Relaxed structures from a DFT study of these cases:
- tris(dimethylamino)(methyl)silane adsorbed on amorphous Si3N4 with 4.3 NH2 and 4.3 NH per nm²
- the reaction N-H* + SiMe(NMe2)3 → N-SiMe(NMe2)2* + HNMe2 (SiMe(NMe2)3 = tris(dimethylamino)(methyl)silane) on amorphous Si3N4 with 4.3 NH2 and 4.3 NH per nm²

They can include metastable forms and reference structures, such as a clean host or a free molecule. Learned potentials proposed many of the starting structures, and made any amorphous part.

A slab (C7H49N49Si32), relaxed in r2SCAN+rVV10 with the first 39 atoms held:
137
Lattice="10.7284 0 0 0.5929 10.8538 0 0 0 30" pbc="T T F"
H 2.188 4.547 6
H 5.754 2.33 6.18
H 10.494 4.26 6.169
H 3.997 7.335 6.398
H 6.981 8.052 6.418
H 3.483 2.948 6.589
H 6.258 10.457 6.727
H 5.228 4.858 6.786
Si 1.007 4.578 6.898
H 1.956 8.568 7.009
H 10.335 1.802 7.178
N 3.734 6.919 7.282
Si 5.192 1.868 7.478
N 3.711 2.662 7.536
N 8.811 6.255 7.483
H 2.967 10.382 7.474
N 5.474 0.144 7.553
H 8.732 0.884 7.606
H 11.187 8.916 7.608
N 0.959 6.191 7.706
Si 7.428 7.49 7.714
N 8.138 0.096 7.828
Si 4.791 5.75 7.882
Si 2.231 7.385 7.867
N 10.335 8.554 8.019
N 1.193 3.546 8.276
Si 10.277 6.88 8.401
N 3.258 10.443 8.433
Si 10.619 2.415 8.501
N 6.178 6.616 8.522
Si 6.696 0.455 8.708
N 6.376 2.136 8.84
Si 2.89 3.427 8.774
Si 9.291 9.658 8.783
Si 8.696 4.95 8.914
N 7.897 8.588 8.904
N 9.094 3.269 8.985
N 3.942 4.813 9.137
N 2.371 7.853 9.543
Si 2.261 0.795 9.616
N 0.538 1.138 9.562
Si 3.484 9.261 9.63
Si 7.496 3.029 9.838
N 9.803 5.958 9.787
N 7.274 4.74 9.893
N 3.077 2.261 9.996
N 4.979 8.626 10
Si 6.638 8.916 10.039
Si 6.423 6.199 10.215
N 7.099 10.53 10.345
N 9.64 10.519 10.317
Si 3.916 5.1 10.822
N 3.427 10.56 10.808
Si 10.523 0.265 10.896
Si 1.959 7.072 11.098
N 7.038 7.587 11.095
N 2.289 5.349 11.262
N 5.013 6.284 11.25
Si 10.042 5.743 11.45
N 7.787 2.46 11.46
Si 8.42 10.338 11.513
Si 3.651 2.447 11.621
N 4.628 3.794 11.598
Si 4.697 7.945 11.613
N 0.967 9.678 11.595
N 10.531 4.112 11.832
N 11.106 7.06 11.753
N 3.032 7.995 12.136
N 4.74 1.269 12.241
N 10.477 1.352 12.271
Si 9.434 2.773 12.275
Si 4.377 10.705 12.263
Si 1.47 4.263 12.392
Si 10.634 8.581 12.419
N 8.952 8.863 12.381
Si 6.447 1.776 12.544
H 5.075 4.028 12.478
N 8.735 6.025 12.518
Si 7.915 7.504 12.542
N 2.221 2.692 12.578
N 5.26 9.276 12.59
Si 2.139 9.366 12.834
N 7.383 0.392 12.901
Si 1.267 1.397 13.225
H 8.568 5.31 13.217
N 2.942 10.829 13.319
H 5.76 9.119 13.458
H 7.841 10.669 13.72
N 6.19 2.856 13.845
N 9.002 3.204 13.908
N 1.627 4.98 13.948
N 0.854 8.825 13.863
N 7.003 7.603 14.022
H 1.335 5.94 14.073
H 6.898 3.48 14.195
H 6.306 6.88 14.163
H 8.555 2.448 14.417
H 5.351 2.799 14.399
H 9.847 3.437 14.422
H 1.345 4.408 14.733
H 0.892 8.235 14.687
N 0.783 1.833 14.833
H 3.657 6.974 14.764
H 7.575 7.653 14.856
H 10.723 1.295 15.173
H 9.905 6.249 15.415
H 1.536 1.727 15.504
H 3.511 8.595 15.455
H 9.396 8.726 15.494
C 3.757 7.558 15.689
H 4.813 7.534 15.995
H 3.133 5.016 16.186
H 1.95 10.123 16.268
C 10.309 6.356 16.432
C 9.791 8.704 16.52
H 0.379 5.621 16.552
N 2.905 7.038 16.741
N 10.819 7.695 16.654
H 10.192 9.696 16.721
C 3.225 5.663 17.069
H 9.504 6.096 17.138
H 8.948 8.528 17.208
C 2.016 9.754 17.296
H 4.26 5.577 17.434
Si 1.618 7.934 17.438
H 3.032 9.938 17.655
H 2.562 5.292 17.851
H 1.341 10.35 17.915
N 1.481 7.346 19.052
H 10.12 7.431 19.093
H 3.554 7.263 19.338
C 10.961 7.343 19.781
C 2.633 7.24 19.922
H 10.839 6.41 20.348
H 2.615 6.298 20.488
H 10.898 8.172 20.503
H 2.674 8.059 20.656

A slab (C7H49N49Si32), relaxed in r2SCAN+rVV10 with the first 39 atoms held:
137
Lattice="10.7284 0 0 0.5929 10.8538 0 0 0 30" pbc="T T F"
H 2.188 4.547 6
H 5.754 2.33 6.18
H 10.494 4.26 6.169
H 3.997 7.335 6.398
H 6.981 8.052 6.418
H 3.483 2.948 6.589
H 6.258 10.457 6.727
H 5.228 4.858 6.786
Si 1.007 4.578 6.898
H 1.956 8.568 7.009
H 10.335 1.802 7.178
N 3.734 6.919 7.282
Si 5.192 1.868 7.478
N 3.711 2.662 7.536
N 8.811 6.255 7.483
H 2.967 10.382 7.474
N 5.474 0.144 7.553
H 8.732 0.884 7.606
H 11.187 8.916 7.608
N 0.959 6.191 7.706
Si 7.428 7.49 7.714
N 8.138 0.096 7.828
Si 4.791 5.75 7.882
Si 2.231 7.385 7.867
N 10.335 8.554 8.019
N 1.193 3.546 8.276
Si 10.277 6.88 8.401
N 3.258 10.443 8.433
Si 10.619 2.415 8.501
N 6.178 6.616 8.522
Si 6.696 0.455 8.708
N 6.376 2.136 8.84
Si 2.89 3.427 8.774
Si 9.291 9.658 8.783
Si 8.696 4.95 8.914
N 7.897 8.588 8.904
N 9.094 3.269 8.985
N 3.942 4.813 9.137
N 2.371 7.853 9.543
Si 2.269 0.796 9.616
N 0.548 1.142 9.558
Si 3.488 9.26 9.631
Si 7.495 3.029 9.837
N 9.794 5.97 9.787
N 7.276 4.742 9.895
N 3.078 2.264 10.002
N 4.983 8.626 10
Si 6.639 8.92 10.042
Si 6.423 6.201 10.219
N 7.105 10.534 10.341
N 9.651 10.542 10.3
Si 3.92 5.09 10.824
N 3.436 10.56 10.808
Si 10.533 0.272 10.888
Si 1.97 7.065 11.103
N 7.021 7.598 11.122
N 5.008 6.281 11.235
N 2.298 5.342 11.285
Si 10.027 5.746 11.446
N 7.788 2.452 11.454
Si 8.435 10.353 11.494
Si 3.652 2.447 11.629
N 4.637 3.786 11.596
Si 4.714 7.939 11.619
N 0.977 9.685 11.592
N 10.514 4.108 11.797
N 0.386 7.047 11.759
N 3.039 7.996 12.137
N 4.74 1.268 12.252
N 10.482 1.355 12.263
Si 9.43 2.77 12.262
N 8.984 8.875 12.319
Si 4.381 10.703 12.27
Si 1.441 4.255 12.384
Si 10.65 8.581 12.398
Si 6.449 1.771 12.542
H 5.089 4.015 12.476
N 8.716 6.03 12.516
Si 7.943 7.536 12.549
N 2.22 2.703 12.591
N 5.249 9.27 12.609
Si 2.149 9.37 12.829
N 7.385 0.383 12.892
Si 1.266 1.396 13.227
H 8.608 5.348 13.26
N 2.942 10.834 13.315
H 5.845 9.138 13.42
H 7.847 10.66 13.71
N 6.231 2.867 13.826
N 9.022 3.205 13.898
N 0.856 8.82 13.861
N 1.475 4.958 13.963
H 5.464 5.412 14.049
H 6.969 3.487 14.122
H 1.059 5.873 14.069
N 7.208 7.814 14.095
H 3.703 5.455 14.234
H 8.579 2.456 14.419
H 9.872 3.442 14.401
H 4.631 6.927 14.401
H 5.455 2.822 14.464
C 4.644 5.856 14.62
H 6.699 7.086 14.576
H 0.962 8.142 14.602
H 1.209 4.347 14.725
H 7.866 8.232 14.74
N 0.768 1.804 14.838
H 10.691 1.27 15.143
H 3.307 3.538 15.276
H 1.508 1.65 15.514
H 2.957 7.517 15.639
H 4.001 2.053 15.95
H 8.311 5.828 15.974
C 3.693 3.082 16.19
H 7.402 4.323 16.183
Si 4.888 5.546 16.431
N 4.807 3.841 16.724
C 7.656 5.27 16.661
C 2.84 7.468 16.721
H 2.859 3.011 16.908
H 1.783 7.253 16.938
N 6.457 6.011 16.991
H 7.4 7.906 17.073
H 3.057 8.466 17.131
N 3.701 6.453 17.282
H 5.839 2.236 17.613
H 8.247 5.043 17.561
C 6.733 7.259 17.664
H 5.807 7.806 17.841
C 5.386 3.199 17.886
H 6.159 3.828 18.326
H 7.226 7.093 18.633
H 4.631 2.994 18.662
C 3.557 6.313 18.715
H 2.53 6.036 18.989
H 4.226 5.538 19.093
H 3.797 7.247 19.245

A slab (C7H49N49Si32), relaxed in r2SCAN+rVV10 with the first 39 atoms held:
137
Lattice="10.7284 0 0 0.5929 10.8538 0 0 0 30" pbc="T T F"
H 2.188 4.547 6
H 5.754 2.33 6.18
H 10.494 4.26 6.169
H 3.997 7.335 6.398
H 6.981 8.052 6.418
H 3.483 2.948 6.589
H 6.258 10.457 6.727
H 5.228 4.858 6.786
Si 1.007 4.578 6.898
H 1.956 8.568 7.009
H 10.335 1.802 7.178
N 3.734 6.919 7.282
Si 5.192 1.868 7.478
N 3.711 2.662 7.536
N 8.811 6.255 7.483
H 2.967 10.382 7.474
N 5.474 0.144 7.553
H 8.732 0.884 7.606
H 11.187 8.916 7.608
N 0.959 6.191 7.706
Si 7.428 7.49 7.714
N 8.138 0.096 7.828
Si 4.791 5.75 7.882
Si 2.231 7.385 7.867
N 10.335 8.554 8.019
N 1.193 3.546 8.276
Si 10.277 6.88 8.401
N 3.258 10.443 8.433
Si 10.619 2.415 8.501
N 6.178 6.616 8.522
Si 6.696 0.455 8.708
N 6.376 2.136 8.84
Si 2.89 3.427 8.774
Si 9.291 9.658 8.783
Si 8.696 4.95 8.914
N 7.897 8.588 8.904
N 9.094 3.269 8.985
N 3.942 4.813 9.137
N 2.371 7.853 9.543
Si 2.26 0.795 9.617
N 0.537 1.134 9.56
Si 3.486 9.26 9.627
Si 7.497 3.029 9.838
N 9.796 5.968 9.785
N 7.274 4.739 9.891
N 3.066 2.266 10.007
N 4.981 8.624 9.995
Si 6.639 8.917 10.039
Si 6.425 6.199 10.215
N 7.101 10.531 10.346
N 9.643 10.516 10.318
Si 3.917 5.096 10.822
N 3.43 10.558 10.805
Si 10.524 0.266 10.898
Si 1.962 7.064 11.099
N 7.038 7.589 11.098
N 5.014 6.281 11.248
N 2.29 5.34 11.263
Si 10.032 5.746 11.443
N 7.789 2.459 11.459
Si 8.424 10.335 11.514
Si 3.645 2.452 11.635
N 4.625 3.794 11.605
Si 4.703 7.943 11.609
N 0.965 9.68 11.611
N 10.521 4.112 11.798
N 11.109 7.051 11.761
N 3.037 7.988 12.138
N 4.741 1.273 12.247
N 10.482 1.356 12.268
Si 9.437 2.776 12.275
Si 4.382 10.706 12.259
Si 1.438 4.258 12.386
Si 10.64 8.573 12.43
N 8.959 8.861 12.385
Si 6.453 1.778 12.54
H 5.102 4.015 12.474
N 8.72 6.018 12.508
Si 7.918 7.505 12.545
N 2.221 2.705 12.614
N 5.265 9.277 12.581
Si 2.148 9.365 12.836
N 7.383 0.39 12.902
Si 1.265 1.389 13.242
H 8.602 5.33 13.244
N 2.952 10.829 13.311
H 5.777 9.118 13.442
H 7.849 10.672 13.724
N 6.21 2.893 13.819
N 9.045 3.227 13.911
N 0.873 8.802 13.874
N 1.384 4.942 13.971
H 1.332 5.952 14.023
N 7.021 7.626 14.031
H 6.983 3.435 14.179
H 6.383 6.865 14.239
H 9.902 3.536 14.369
H 8.684 2.457 14.464
H 5.463 2.738 14.475
H 2.128 4.63 14.578
H 0.987 8.146 14.638
H 3.84 8.088 14.746
H 4.276 5.686 14.791
H 7.597 7.786 14.848
N 0.753 1.738 14.853
H 10.717 1.148 15.16
H 9.753 7.296 15.256
H 1.497 1.656 15.535
C 3.602 8.07 15.817
C 4.103 5.723 15.878
H 10.292 5.747 15.887
H 2.833 8.822 16.003
H 3.748 4.739 16.193
N 3.145 6.751 16.21
C 10.032 6.764 16.177
H 10.63 9.389 16.273
H 5.08 5.89 16.362
H 4.513 8.377 16.358
H 1.187 4.26 16.604
H 9.138 6.728 16.82
N 0.408 7.423 16.844
C 10.832 8.802 17.178
Si 1.84 6.591 17.329
C 1.449 4.775 17.531
H 0.942 9.258 17.706
H 9.946 8.867 17.828
H 2.291 4.25 17.99
H 0.602 4.673 18.215
H 4.366 7.23 18.395
N 2.318 7.349 18.803
C 3.697 7.41 19.236
H 11.088 7.444 19.539
H 3.934 8.397 19.655
C 1.386 7.537 19.895
H 3.92 6.664 20.015
H 1.499 8.532 20.346
H 1.537 6.797 20.695

A slab (C7H49N49Si32), relaxed in r2SCAN+rVV10 with the first 39 atoms held:
137
Lattice="10.7284 0 0 0.5929 10.8538 0 0 0 30" pbc="T T F"
H 2.188 4.547 6
H 5.754 2.33 6.18
H 10.494 4.26 6.169
H 3.997 7.335 6.398
H 6.981 8.052 6.418
H 3.483 2.948 6.589
H 6.258 10.457 6.727
H 5.228 4.858 6.786
Si 1.007 4.578 6.898
H 1.956 8.568 7.009
H 10.335 1.802 7.178
N 3.734 6.919 7.282
Si 5.192 1.868 7.478
N 3.711 2.662 7.536
N 8.811 6.255 7.483
H 2.967 10.382 7.474
N 5.474 0.144 7.553
H 8.732 0.884 7.606
H 11.187 8.916 7.608
N 0.959 6.191 7.706
Si 7.428 7.49 7.714
N 8.138 0.096 7.828
Si 4.791 5.75 7.882
Si 2.231 7.385 7.867
N 10.335 8.554 8.019
N 1.193 3.546 8.276
Si 10.277 6.88 8.401
N 3.258 10.443 8.433
Si 10.619 2.415 8.501
N 6.178 6.616 8.522
Si 6.696 0.455 8.708
N 6.376 2.136 8.84
Si 2.89 3.427 8.774
Si 9.291 9.658 8.783
Si 8.696 4.95 8.914
N 7.897 8.588 8.904
N 9.094 3.269 8.985
N 3.942 4.813 9.137
N 2.371 7.853 9.543
Si 2.269 0.796 9.617
N 0.549 1.146 9.56
Si 3.485 9.26 9.63
Si 7.494 3.03 9.84
N 9.796 5.967 9.788
N 7.275 4.743 9.894
N 3.081 2.264 10.002
N 4.979 8.623 9.994
Si 6.634 8.921 10.036
Si 6.421 6.202 10.22
N 7.103 10.532 10.339
N 9.651 10.547 10.296
Si 3.919 5.09 10.822
N 3.433 10.559 10.808
Si 10.531 0.277 10.889
Si 1.972 7.064 11.101
N 7.005 7.604 11.123
N 5.008 6.277 11.244
N 2.297 5.339 11.274
Si 10.03 5.746 11.449
N 7.781 2.46 11.461
Si 8.438 10.343 11.487
Si 3.654 2.445 11.628
N 4.642 3.786 11.601
Si 4.718 7.941 11.619
N 0.976 9.685 11.582
N 10.52 4.113 11.819
N 0.39 7.046 11.759
N 3.039 7.996 12.137
N 4.74 1.262 12.244
N 10.479 1.359 12.267
Si 9.427 2.776 12.274
N 8.986 8.865 12.303
Si 4.376 10.702 12.27
Si 1.454 4.263 12.395
Si 10.65 8.58 12.39
Si 6.452 1.756 12.547
H 5.081 4.039 12.477
N 8.714 6.033 12.51
Si 7.936 7.536 12.546
N 2.226 2.703 12.593
N 5.23 9.268 12.62
Si 2.144 9.373 12.823
N 7.392 0.371 12.882
Si 1.264 1.402 13.227
H 8.591 5.344 13.246
N 2.936 10.838 13.314
H 5.915 9.166 13.363
H 7.895 10.666 13.717
N 6.212 2.762 13.905
N 8.999 3.218 13.902
N 0.847 8.83 13.853
N 1.538 4.98 13.962
H 5.39 5.431 14.073
H 1.101 5.884 14.075
N 7.177 7.834 14.061
H 6.848 3.492 14.182
H 5.306 2.813 14.337
H 8.516 2.493 14.421
H 9.844 3.436 14.421
H 6.51 7.234 14.538
H 3.906 6.242 14.568
H 0.958 8.17 14.607
H 1.313 4.368 14.736
N 0.775 1.824 14.837
H 7.806 8.219 14.753
C 4.721 5.618 14.926
H 3.354 8.353 15.131
H 10.711 1.283 15.163
H 4.281 4.651 15.214
H 6.475 10.321 15.427
H 1.526 1.698 15.506
H 7.34 5.363 15.645
H 4.732 10.146 15.646
N 5.446 6.232 16.019
C 3.255 8.091 16.187
C 5.683 10.179 16.178
H 2.546 7.261 16.258
C 6.583 5.437 16.441
H 6.284 4.41 16.7
H 2.826 8.952 16.705
H 5.095 0.22 16.818
Si 4.883 7.591 16.935
H 8.021 9.031 16.92
N 5.9 8.982 16.962
H 7.058 5.876 17.319
C 7.181 8.993 17.633
H 4.394 5.074 18.041
H 7.3 8.104 18.253
H 7.28 9.873 18.284
N 4.832 7.054 18.572
C 4.405 5.716 18.923
H 3.394 5.712 19.356
H 5.073 8.963 19.395
H 5.079 5.265 19.664
C 4.783 7.958 19.701
H 3.774 8.012 20.137
H 5.464 7.631 20.498

A slab (C7H49N49Si32), relaxed in r2SCAN+rVV10 with the first 39 atoms held:
137
Lattice="10.7284 0 0 0.5929 10.8538 0 0 0 30" pbc="T T F"
H 2.188 4.547 6
H 5.754 2.33 6.18
H 10.494 4.26 6.169
H 3.997 7.335 6.398
H 6.981 8.052 6.418
H 3.483 2.948 6.589
H 6.258 10.457 6.727
H 5.228 4.858 6.786
Si 1.007 4.578 6.898
H 1.956 8.568 7.009
H 10.335 1.802 7.178
N 3.734 6.919 7.282
Si 5.192 1.868 7.478
N 3.711 2.662 7.536
N 8.811 6.255 7.483
H 2.967 10.382 7.474
N 5.474 0.144 7.553
H 8.732 0.884 7.606
H 11.187 8.916 7.608
N 0.959 6.191 7.706
Si 7.428 7.49 7.714
N 8.138 0.096 7.828
Si 4.791 5.75 7.882
Si 2.231 7.385 7.867
N 10.335 8.554 8.019
N 1.193 3.546 8.276
Si 10.277 6.88 8.401
N 3.258 10.443 8.433
Si 10.619 2.415 8.501
N 6.178 6.616 8.522
Si 6.696 0.455 8.708
N 6.376 2.136 8.84
Si 2.89 3.427 8.774
Si 9.291 9.658 8.783
Si 8.696 4.95 8.914
N 7.897 8.588 8.904
N 9.094 3.269 8.985
N 3.942 4.813 9.137
N 2.371 7.853 9.543
Si 2.261 0.794 9.616
N 0.54 1.14 9.564
Si 3.483 9.261 9.629
Si 7.496 3.03 9.839
N 9.804 5.958 9.788
N 7.275 4.742 9.894
N 3.076 2.261 9.997
N 4.977 8.625 9.995
Si 6.636 8.918 10.036
Si 6.422 6.2 10.216
N 7.099 10.531 10.34
N 9.643 10.525 10.312
Si 3.916 5.096 10.822
N 3.424 10.558 10.809
Si 10.523 0.27 10.897
Si 1.964 7.067 11.098
N 7.025 7.595 11.102
N 5.011 6.281 11.248
N 2.289 5.344 11.263
N 7.786 2.462 11.461
Si 10.039 5.744 11.452
Si 8.422 10.34 11.504
Si 3.649 2.446 11.622
N 4.628 3.791 11.6
Si 4.705 7.944 11.612
N 0.964 9.685 11.608
N 10.528 4.115 11.842
N 11.111 7.056 11.756
N 3.035 7.994 12.137
N 4.737 1.268 12.241
N 10.474 1.353 12.272
Si 9.431 2.773 12.279
Si 4.375 10.705 12.265
Si 1.471 4.261 12.397
Si 10.635 8.576 12.414
N 8.96 8.864 12.362
Si 6.444 1.774 12.542
H 5.071 4.028 12.481
N 8.733 6.035 12.518
Si 7.912 7.516 12.546
N 2.217 2.688 12.578
N 5.258 9.277 12.59
Si 2.145 9.365 12.833
N 7.378 0.388 12.892
Si 1.264 1.394 13.228
H 8.541 5.309 13.199
N 2.94 10.829 13.317
H 5.801 9.137 13.436
H 7.818 10.655 13.699
N 6.186 2.845 13.85
N 8.996 3.196 13.913
N 0.859 8.808 13.869
N 1.643 4.979 13.951
N 7.031 7.652 14.035
H 1.365 5.943 14.059
H 6.896 3.464 14.207
H 6.281 6.981 14.165
H 8.557 2.433 14.42
H 5.342 2.792 14.395
H 9.838 3.434 14.428
H 0.966 8.116 14.596
N 0.773 1.818 14.836
H 1.379 4.422 14.752
H 7.639 7.59 14.853
H 9.91 6.029 15.109
H 9.553 10.275 15.069
H 10.703 1.286 15.163
H 1.519 1.693 15.511
H 7.601 5.298 15.623
H 7.932 10.122 15.775
C 8.973 10.37 15.996
C 9.968 6.333 16.162
H 8.404 0.573 16.309
H 10.701 7.138 16.251
H 0.776 9.725 16.437
C 7.69 5.721 16.631
N 8.675 6.786 16.641
H 10.346 5.47 16.734
H 6.294 8.718 16.772
H 6.712 6.098 16.931
N 9.492 9.504 17.035
H 7.958 4.891 17.303
C 10.88 9.786 17.338
Si 8.586 8.188 17.657
C 6.781 8.67 17.75
H 10.994 10.802 17.748
H 0.53 9.081 18.078
H 6.683 9.652 18.219
H 6.219 7.963 18.365
H 9.344 5.762 18.926
N 9.285 7.837 19.191
C 9.411 6.5 19.725
H 9.317 9.852 19.757
H 10.381 6.369 20.222
C 9.418 8.862 20.204
H 8.632 6.269 20.469
H 10.402 8.81 20.69
H 8.658 8.765 20.994

A slab (C7H49N49Si32), relaxed in r2SCAN+rVV10 with the first 39 atoms held:
137
Lattice="10.7284 0 0 0.5929 10.8538 0 0 0 30" pbc="T T F"
H 2.188 4.547 6
H 5.754 2.33 6.18
H 10.494 4.26 6.169
H 3.997 7.335 6.398
H 6.981 8.052 6.418
H 3.483 2.948 6.589
H 6.258 10.457 6.727
H 5.228 4.858 6.786
Si 1.007 4.578 6.898
H 1.956 8.568 7.009
H 10.335 1.802 7.178
N 3.734 6.919 7.282
Si 5.192 1.868 7.478
N 3.711 2.662 7.536
N 8.811 6.255 7.483
H 2.967 10.382 7.474
N 5.474 0.144 7.553
H 8.732 0.884 7.606
H 11.187 8.916 7.608
N 0.959 6.191 7.706
Si 7.428 7.49 7.714
N 8.138 0.096 7.828
Si 4.791 5.75 7.882
Si 2.231 7.385 7.867
N 10.335 8.554 8.019
N 1.193 3.546 8.276
Si 10.277 6.88 8.401
N 3.258 10.443 8.433
Si 10.619 2.415 8.501
N 6.178 6.616 8.522
Si 6.696 0.455 8.708
N 6.376 2.136 8.84
Si 2.89 3.427 8.774
Si 9.291 9.658 8.783
Si 8.696 4.95 8.914
N 7.897 8.588 8.904
N 9.094 3.269 8.985
N 3.942 4.813 9.137
N 2.371 7.853 9.543
Si 2.26 0.795 9.615
N 0.537 1.136 9.562
Si 3.484 9.261 9.629
Si 7.496 3.029 9.838
N 9.804 5.959 9.787
N 7.275 4.741 9.893
N 3.076 2.261 9.996
N 4.98 8.627 9.997
Si 6.639 8.917 10.039
Si 6.425 6.2 10.215
N 7.101 10.53 10.346
N 9.642 10.514 10.319
Si 3.917 5.1 10.822
N 3.425 10.559 10.807
Si 10.523 0.264 10.898
Si 1.961 7.072 11.101
N 7.039 7.59 11.097
N 5.014 6.284 11.249
N 2.292 5.349 11.266
Si 10.04 5.743 11.45
N 7.787 2.459 11.458
Si 8.422 10.333 11.515
Si 3.652 2.449 11.62
N 4.631 3.794 11.596
Si 4.7 7.946 11.612
N 0.962 9.68 11.611
N 10.529 4.112 11.828
N 11.107 7.057 11.759
N 3.035 7.997 12.135
N 4.741 1.27 12.238
N 10.479 1.354 12.271
Si 9.434 2.773 12.272
Si 4.378 10.707 12.26
Si 1.467 4.265 12.391
Si 10.638 8.575 12.434
N 8.956 8.859 12.391
Si 6.448 1.775 12.541
H 5.079 4.026 12.476
N 8.734 6.025 12.518
Si 7.913 7.504 12.545
N 2.222 2.696 12.578
N 5.262 9.279 12.586
Si 2.144 9.367 12.837
N 7.383 0.39 12.9
Si 1.27 1.4 13.223
H 8.549 5.298 13.201
N 2.943 10.834 13.314
H 5.764 9.124 13.454
H 7.848 10.673 13.724
N 6.189 2.856 13.841
N 9 3.2 13.905
N 0.872 8.808 13.877
N 1.603 4.965 13.96
N 6.996 7.602 14.022
H 1.244 5.901 14.102
H 6.904 3.467 14.201
H 6.297 6.881 14.164
H 8.563 2.438 14.413
H 5.357 2.787 14.403
H 9.842 3.44 14.418
H 1.308 4.355 14.712
H 0.968 8.162 14.652
N 0.788 1.836 14.833
H 7.563 7.657 14.859
H 3.657 8.19 14.904
H 10.74 1.285 15.179
H 9.518 5.948 15.309
H 1.548 1.741 15.498
H 9.515 8.451 15.541
H 3.61 6.6 15.654
C 3.714 7.664 15.866
H 2.535 10.079 16.005
C 9.92 5.911 16.33
H 4.723 7.846 16.269
H 10.518 5.004 16.415
H 2.341 4.916 16.52
C 9.929 8.304 16.547
N 10.716 7.087 16.615
N 2.695 8.122 16.788
H 10.549 9.176 16.761
H 9.064 5.815 17.019
C 2.72 9.563 16.956
H 9.094 8.295 17.266
H 3.701 9.895 17.327
C 2.159 5.35 17.504
Si 1.498 7.096 17.467
H 1.966 9.874 17.681
H 1.476 4.692 18.048
H 3.109 5.349 18.046
N 1.187 7.747 19.034
H 9.921 7.105 19.056
H 3.169 8.335 19.361
C 10.691 7.449 19.747
C 2.256 8.147 19.925
H 10.311 8.339 20.265
H 10.836 6.666 20.508
H 1.993 9.067 20.466
H 2.474 7.377 20.681

A slab (H28N46Si31), relaxed in r2SCAN+rVV10 with the first 39 atoms held:
105
Lattice="10.7284 0 0 0.5929 10.8538 0 0 0 30" pbc="T T F"
H 2.188 4.547 6
H 5.754 2.33 6.18
H 10.494 4.26 6.169
H 3.997 7.335 6.398
H 6.981 8.052 6.418
H 3.483 2.948 6.589
H 6.258 10.457 6.727
H 5.228 4.858 6.786
Si 1.007 4.578 6.898
H 1.956 8.568 7.009
H 10.335 1.802 7.178
N 3.734 6.919 7.282
Si 5.192 1.868 7.478
N 3.711 2.662 7.536
N 8.811 6.255 7.483
H 2.967 10.382 7.474
N 5.474 0.144 7.553
H 8.732 0.884 7.606
H 11.187 8.916 7.608
N 0.959 6.191 7.706
Si 7.428 7.49 7.714
N 8.138 0.096 7.828
Si 4.791 5.75 7.882
Si 2.231 7.385 7.867
N 10.335 8.554 8.019
N 1.193 3.546 8.276
Si 10.277 6.88 8.401
N 3.258 10.443 8.433
Si 10.619 2.415 8.501
N 6.178 6.616 8.522
Si 6.696 0.455 8.708
N 6.376 2.136 8.84
Si 2.89 3.427 8.774
Si 9.291 9.658 8.783
Si 8.696 4.95 8.914
N 7.897 8.588 8.904
N 9.094 3.269 8.985
N 3.942 4.813 9.137
N 2.371 7.853 9.543
Si 2.26 0.795 9.615
N 0.538 1.137 9.561
Si 3.485 9.261 9.628
Si 7.496 3.029 9.838
N 9.804 5.959 9.787
N 7.274 4.74 9.892
N 3.076 2.26 9.996
N 4.979 8.626 9.999
Si 6.638 8.916 10.039
Si 6.423 6.199 10.215
N 7.1 10.53 10.344
N 9.643 10.517 10.317
Si 3.916 5.099 10.822
N 3.424 10.559 10.807
Si 10.523 0.267 10.898
Si 1.961 7.07 11.1
N 7.039 7.588 11.096
N 5.012 6.284 11.249
N 2.29 5.348 11.265
N 7.787 2.46 11.458
Si 10.041 5.742 11.45
Si 8.422 10.337 11.511
Si 3.652 2.448 11.62
N 4.63 3.793 11.596
Si 4.697 7.945 11.614
N 0.962 9.682 11.613
N 10.531 4.112 11.832
N 11.108 7.057 11.758
N 3.032 7.994 12.142
N 4.74 1.269 12.238
N 10.478 1.354 12.269
Si 9.434 2.774 12.274
Si 4.377 10.706 12.261
Si 1.469 4.262 12.396
Si 10.634 8.577 12.424
N 8.955 8.862 12.378
Si 6.447 1.775 12.541
H 5.077 4.026 12.476
N 8.733 6.025 12.517
Si 7.917 7.505 12.541
N 2.222 2.693 12.579
N 5.263 9.278 12.585
Si 2.143 9.367 12.84
N 7.383 0.39 12.898
Si 1.269 1.397 13.224
H 8.578 5.317 13.226
N 2.944 10.831 13.316
H 5.761 9.122 13.454
H 7.848 10.672 13.721
N 6.191 2.854 13.841
N 9.002 3.201 13.907
N 0.857 8.815 13.877
N 1.62 4.98 13.953
N 7.016 7.621 14.027
H 1.314 5.937 14.061
H 6.901 3.477 14.191
H 6.334 6.89 14.195
H 8.555 2.444 14.413
H 5.353 2.798 14.396
H 9.848 3.428 14.421
H 0.961 8.151 14.631
H 1.36 4.414 14.748
N 0.783 1.827 14.831
H 7.599 7.703 14.85
H 10.734 1.273 15.171
H 1.541 1.724 15.496
